Relaxed structures: P63/mmc Mg(0001) on P63/mmc MnAs(10-10)

15 cells of Mg(0001) on 6 of MnAs(10-10), with [25-70] along [1-210]; the film is strained by +1.8% and −2.3% in the plane and +0.2% along its normal. The learned potential PET-MAD placed the film on the substrate, for up to three pairs of terminations. DFT then relaxed up to 6 Å on each side of the interface, with the rest of the substrate held and the rest of the film rigid, and the same atoms of each slab alone.

The interface (As48Mg75Mn48), relaxed in r2SCAN+rVV10:
171
Lattice="11.208 0 0 0 11.3716 0 0 0 38.4" pbc="T T F"
As 0 1.421 7.174
As 3.736 1.421 7.174
As 7.472 1.421 7.174
As 0 7.107 7.174
As 3.736 7.107 7.174
As 7.472 7.107 7.174
Mn 1.868 0 8.252
Mn 5.604 0 8.252
Mn 9.34 0 8.252
Mn 1.868 2.843 8.252
Mn 5.604 2.843 8.252
Mn 9.34 2.843 8.252
Mn 1.868 5.686 8.252
Mn 5.604 5.686 8.252
Mn 9.34 5.686 8.252
Mn 1.868 8.529 8.252
Mn 5.604 8.529 8.252
Mn 9.34 8.529 8.252
As 0 4.264 9.331
As 3.736 4.264 9.331
As 7.472 4.264 9.331
As 0 9.95 9.331
As 3.736 9.95 9.331
As 7.472 9.95 9.331
As 1.868 1.421 10.409
As 5.604 1.421 10.409
As 9.34 1.421 10.409
As 1.868 7.107 10.409
As 5.604 7.107 10.409
As 9.34 7.107 10.409
Mn 0 0 11.488
Mn 3.736 0 11.488
Mn 7.472 0 11.488
Mn 0 2.843 11.488
Mn 3.736 2.843 11.488
Mn 7.472 2.843 11.488
Mn 0 5.686 11.488
Mn 3.736 5.686 11.488
Mn 7.472 5.686 11.488
Mn 0 8.529 11.488
Mn 3.736 8.529 11.488
Mn 7.472 8.529 11.488
As 1.868 4.264 12.566
As 5.604 4.264 12.566
As 9.34 4.264 12.566
As 1.868 9.95 12.566
As 5.604 9.95 12.566
As 9.34 9.95 12.566
As 0 1.421 13.645
As 3.736 1.421 13.645
As 7.472 1.421 13.645
As 0 7.107 13.645
As 3.736 7.107 13.645
As 7.472 7.107 13.645
Mn 1.848 0.001 14.724
Mn 5.612 0.006 14.723
Mn 1.869 2.845 14.716
Mn 5.611 2.845 14.722
Mn 9.341 2.843 14.713
Mn 1.867 5.696 14.736
Mn 5.603 5.702 14.744
Mn 9.345 5.694 14.736
Mn 1.876 8.516 14.738
Mn 5.591 8.525 14.738
Mn 9.334 8.507 14.739
Mn 9.347 11.36 14.715
As 7.469 9.929 15.749
As 3.729 9.979 15.746
As 0.005 4.271 15.762
As 3.738 4.27 15.754
As 7.478 4.281 15.763
As 11.207 9.893 15.761
As 1.86 1.434 16.858
As 5.651 1.429 16.872
As 9.35 1.408 16.86
As 1.869 7.106 16.932
As 5.56 7.141 16.948
As 9.341 7.093 16.914
Mn 3.762 2.812 17.826
Mn 7.5 11.347 17.85
Mn 11.171 11.33 17.813
Mn 3.743 0.053 17.86
Mn 7.583 2.852 17.879
Mn 11.167 2.85 17.882
Mn 0.053 5.677 17.939
Mn 3.745 5.651 17.949
Mn 7.422 5.684 17.93
Mn 7.458 8.532 17.91
Mn 3.646 8.631 17.903
Mn 0.015 8.504 18.024
As 1.946 4.123 19.099
As 5.647 4.055 19.06
As 9.38 4.41 19.082
As 9.294 9.88 19.062
As 1.86 10.13 19.114
As 5.557 10.121 19.122
Mg 1.44 1.298 19.949
Mg 5.393 7.54 19.949
Mg 9.477 1.146 19.998
Mg 6.31 1.486 20.139
Mg 8.329 6.972 20.525
Mg 0.059 6.834 20.831
Mg 3.75 2.922 20.896
Mg 0.136 3.811 21.044
Mg 2.887 5.749 21.034
Mg 11.015 9.887 21.03
Mg 7.448 10.031 20.991
Mg 3.951 11.261 20.991
Mg 2.562 8.6 21.074
Mg 8.33 3.57 21.259
Mg 5.839 5.072 21.422
Mg 7.93 0.836 23.179
Mg 1.893 2.182 23.299
Mg 9.438 5.991 23.344
Mg 4.955 1.522 23.412
Mg 6.548 6.998 23.435
Mg 0.504 8.298 23.546
Mg 8.77 9.084 23.504
Mg 5.632 9.886 23.49
Mg 10.868 0.036 23.556
Mg 10.133 2.987 23.644
Mg 4.068 4.466 23.64
Mg 1.155 5.274 23.552
Mg 3.545 7.484 23.594
Mg 2.615 10.542 23.572
Mg 7.107 3.83 23.772
Mg 1.403 0.548 26.094
Mg 9.622 1.306 26.094
Mg 6.633 2.064 26.094
Mg 3.644 2.822 26.094
Mg 0.655 3.58 26.094
Mg 8.875 4.338 26.094
Mg 5.886 5.096 26.094
Mg 2.897 5.854 26.094
Mg 11.116 6.612 26.094
Mg 8.127 7.371 26.094
Mg 5.139 8.129 26.094
Mg 2.15 8.887 26.094
Mg 10.369 9.645 26.094
Mg 7.38 10.403 26.094
Mg 4.391 11.161 26.094
Mg 7.906 0.747 28.692
Mg 4.917 1.505 28.692
Mg 1.929 2.263 28.692
Mg 10.148 3.021 28.692
Mg 7.159 3.779 28.692
Mg 4.17 4.537 28.692
Mg 1.181 5.295 28.692
Mg 9.4 6.053 28.692
Mg 6.412 6.812 28.692
Mg 3.423 7.57 28.692
Mg 0.434 8.328 28.692
Mg 8.653 9.086 28.692
Mg 5.665 9.844 28.692
Mg 2.676 10.602 28.692
Mg 10.895 11.36 28.692
Mg 1.402 0.548 31.311
Mg 9.622 1.306 31.311
Mg 6.633 2.064 31.311
Mg 3.644 2.822 31.311
Mg 0.655 3.58 31.311
Mg 8.874 4.338 31.311
Mg 5.886 5.096 31.311
Mg 2.897 5.854 31.311
Mg 11.116 6.613 31.311
Mg 8.127 7.371 31.311
Mg 5.138 8.129 31.311
Mg 2.15 8.887 31.311
Mg 10.369 9.645 31.311
Mg 7.38 10.403 31.311
Mg 4.391 11.161 31.311

The strained slab of P63/mmc Mg(0001) alone (Mg75), relaxed in r2SCAN+rVV10:
75
Lattice="11.208 0 0 0 11.3716 0 0 0 24" pbc="T T F"
Mg 1.36 0.525 6.787
Mg 9.578 1.282 6.787
Mg 6.589 2.042 6.787
Mg 3.601 2.801 6.787
Mg 0.613 3.557 6.789
Mg 8.831 4.315 6.784
Mg 5.843 5.072 6.785
Mg 2.854 5.834 6.792
Mg 11.073 6.59 6.784
Mg 8.084 7.349 6.786
Mg 5.094 8.106 6.789
Mg 2.108 8.864 6.786
Mg 10.326 9.621 6.786
Mg 7.338 10.379 6.787
Mg 4.35 11.137 6.786
Mg 7.877 0.708 9.405
Mg 4.889 1.468 9.406
Mg 1.901 2.226 9.405
Mg 10.122 2.984 9.405
Mg 7.133 3.74 9.405
Mg 4.143 4.5 9.405
Mg 1.153 5.257 9.405
Mg 9.373 6.017 9.404
Mg 6.384 6.773 9.404
Mg 3.397 7.534 9.41
Mg 0.408 8.29 9.404
Mg 8.626 9.048 9.406
Mg 5.638 9.808 9.406
Mg 2.649 10.565 9.405
Mg 10.867 11.322 9.404
Mg 1.364 0.523 11.999
Mg 9.584 1.281 11.999
Mg 6.595 2.039 11.999
Mg 3.606 2.797 11.999
Mg 0.617 3.555 11.999
Mg 8.836 4.314 11.999
Mg 5.848 5.072 11.999
Mg 2.859 5.83 11.999
Mg 11.078 6.588 11.999
Mg 8.089 7.346 11.999
Mg 5.1 8.104 11.999
Mg 2.112 8.862 11.999
Mg 10.331 9.62 11.999
Mg 7.342 10.378 11.999
Mg 4.353 11.136 11.999
Mg 7.868 0.722 14.597
Mg 4.879 1.48 14.597
Mg 1.89 2.238 14.597
Mg 10.109 2.996 14.597
Mg 7.121 3.754 14.597
Mg 4.132 4.512 14.597
Mg 1.143 5.271 14.597
Mg 9.362 6.029 14.597
Mg 6.373 6.787 14.597
Mg 3.385 7.545 14.597
Mg 0.396 8.303 14.597
Mg 8.615 9.061 14.597
Mg 5.626 9.819 14.597
Mg 2.637 10.577 14.597
Mg 10.857 11.335 14.597
Mg 1.364 0.523 17.216
Mg 9.583 1.281 17.216
Mg 6.595 2.039 17.216
Mg 3.606 2.797 17.216
Mg 0.617 3.556 17.216
Mg 8.836 4.314 17.216
Mg 5.847 5.072 17.216
Mg 2.858 5.83 17.216
Mg 11.078 6.588 17.216
Mg 8.089 7.346 17.216
Mg 5.1 8.104 17.216
Mg 2.111 8.862 17.216
Mg 10.331 9.62 17.216
Mg 7.342 10.379 17.216
Mg 4.353 11.137 17.216
